Relaxed crystal structures

W3MoSe8 (P-6m2), relaxed in optB86b-vdW:
{"group": "P-6m2", "cell": {"a": 3.3, "c": 26.207}, "sites": [["W", "1a", 0, 0, 0], ["W", "2h", "1/3", "2/3", 0.2503], ["Mo", "1b", 0, 0, 0.5], ["Se", "2g", 0, 0, 0.186], ["Se", "2g", 0, 0, 0.3146], ["Se", "2h", "1/3", "2/3", 0.0643], ["Se", "2h", "1/3", "2/3", 0.436]]}

HgCd4S5 (R3m), relaxed in optB86b-vdW:
{"group": "R3m", "cell": {"a": 4.162, "c": 50.917}, "sites": [["Hg", "3a", 0, 0, 0], ["Cd", "3a", 0, 0, 0.1996], ["Cd", "3a", 0, 0, 0.4], ["Cd", "3a", 0, 0, 0.5992], ["Cd", "3a", 0, 0, 0.7998], ["S", "3a", 0, 0, 0.0504], ["S", "3a", 0, 0, 0.2495], ["S", "3a", 0, 0, 0.45], ["S", "3a", 0, 0, 0.6492], ["S", "3a", 0, 0, 0.8498]]}

CdS (F-43m), relaxed in optB86b-vdW:
{"group": "F-43m", "cell": {"a": 5.867}, "sites": [["Cd", "4a", 0, 0, 0], ["S", "4c", 0.25, 0.25, 0.25]]}

Y2O2S (P-3m1), relaxed in optB86b-vdW:
{"group": "P-3m1", "cell": {"a": 3.782, "c": 6.582}, "sites": [["Y", "2d", "1/3", "2/3", 0.2818], ["O", "2d", "1/3", "2/3", 0.6299], ["S", "1a", 0, 0, 0]]}

Y2O2Se (P-3m1), relaxed in optB86b-vdW:
{"group": "P-3m1", "cell": {"a": 3.82, "c": 6.796}, "sites": [["Y", "2d", "1/3", "2/3", 0.2905], ["O", "2d", "1/3", "2/3", 0.6261], ["Se", "1a", 0, 0, 0]]}

ZnS (F-43m), relaxed in optB86b-vdW:
{"group": "F-43m", "cell": {"a": 5.403}, "sites": [["Zn", "4a", 0, 0, 0], ["S", "4c", 0.25, 0.25, 0.25]]}
